Relaxed structures from a DFT study of gaseous CoCl2(PMe3); name: dichloro(trimethylphosphine)cobalt

They can include metastable forms and fragments. An ion may have rearranged or come apart. Learned potentials proposed many of the starting structures.

The neutral form of CoCl2(PMe3) (3 C, 2 Cl, 1 Co, 9 H and 1 P atoms, quartet), relaxed in ωB97X-D3(BJ):
16
pbc="F F F"
Co 0.451 -2.019 1.343
Cl 2.623 -1.945 1.331
Cl -1.427 -2.948 1.87
C 0.684 -0.205 -1.593
P -0.023 -0.094 0.075
C -1.772 0.308 -0.172
C 0.723 1.401 0.778
H 0.217 -1.04 -2.134
H 0.526 0.728 -2.156
H 1.761 -0.407 -1.504
H -1.897 1.209 -0.792
H -2.246 0.462 0.807
H -2.27 -0.547 -0.652
H 1.801 1.223 0.911
H 0.567 2.272 0.124
H 0.282 1.603 1.765

The cation of CoCl2(PMe3) (3 C, 2 Cl, 1 Co, 9 H and 1 P atoms, charge +1, triplet), relaxed in ωB97X-D3(BJ):
16
pbc="F F F"
Co 0.494 -1.89 1.282
Cl 2.526 -1.576 0.991
Cl -1.469 -2.366 1.716
C 0.716 -0.312 -1.578
P 0.001 -0.076 0.048
C -1.756 0.21 -0.149
C 0.716 1.339 0.88
H 0.334 -1.243 -2.022
H 0.404 0.538 -2.207
H 1.81 -0.357 -1.511
H -1.87 1.112 -0.773
H -2.228 0.369 0.829
H -2.228 -0.649 -0.644
H 1.81 1.252 0.908
H 0.418 2.242 0.323
H 0.324 1.407 1.906

The anion of CoCl2(PMe3) (3 C, 2 Cl, 1 Co, 9 H and 1 P atoms, charge -1, triplet), relaxed in ωB97X-D3(BJ):
16
pbc="F F F"
Co -0.307 -1.994 1.321
Cl -1.694 -0.995 2.868
Cl 0.711 -3.939 0.798
C 1.031 -0.256 -1.476
P 0.019 -0.221 0.055
C -1.519 0.564 -0.559
C 0.776 1.193 0.942
H 0.598 -0.992 -2.17
H 1.089 0.728 -1.972
H 2.045 -0.601 -1.222
H -1.331 1.521 -1.074
H -2.176 0.722 0.308
H -2.027 -0.128 -1.248
H 1.794 0.918 1.255
H 0.815 2.108 0.327
H 0.178 1.372 1.848

The neutral form of CoCl(PMe3) (3 C, 1 Cl, 1 Co, 9 H and 1 P atoms, triplet), relaxed in ωB97X-D3(BJ):
15
pbc="F F F"
Co 2.391 0.122 0.747
Cl 4.271 -0.202 1.741
C 0.022 -0.385 -1.695
P 0.282 0.049 0.057
C -0.745 -1.173 0.932
C -0.687 1.584 0.229
H 0.473 -1.368 -1.898
H -1.05 -0.42 -1.944
H 0.518 0.358 -2.337
H -0.751 -0.94 2.006
H -1.779 -1.175 0.551
H -0.306 -2.173 0.804
H -1.721 1.445 -0.123
H -0.214 2.387 -0.355
H -0.703 1.891 1.285

The cation of CoCl(PMe3) (3 C, 1 Cl, 1 Co, 9 H and 1 P atoms, charge +1, quartet), relaxed in ωB97X-D3(BJ):
15
pbc="F F F"
Co 2.442 -0.684 -0.15
Cl 4.137 -0.889 1.047
C -0.664 -0.207 -1.708
P 0.186 -0.073 -0.119
C -0.722 -1.103 1.054
C 0.002 1.636 0.435
H -0.634 -1.245 -2.07
H -1.715 0.098 -1.588
H -0.186 0.446 -2.452
H -0.268 -1.024 2.053
H -1.77 -0.769 1.108
H -0.697 -2.155 0.735
H -1.066 1.889 0.507
H 0.486 2.32 -0.277
H 0.469 1.762 1.423

The anion of CoCl(PMe3) (3 C, 1 Cl, 1 Co, 9 H and 1 P atoms, charge -1, doublet), relaxed in ωB97X-D3(BJ):
15
pbc="F F F"
Co 2.311 0.025 0.817
Cl 4.366 0.04 1.551
C 0.055 -0.371 -1.643
P 0.401 0.004 0.142
C -0.827 -1.178 0.875
C -0.641 1.536 0.266
H 0.459 -1.367 -1.88
H -1.023 -0.347 -1.884
H 0.586 0.363 -2.269
H -0.898 -0.989 1.958
H -1.83 -1.09 0.421
H -0.454 -2.205 0.74
H -1.658 1.395 -0.14
H -0.139 2.35 -0.279
H -0.708 1.833 1.324
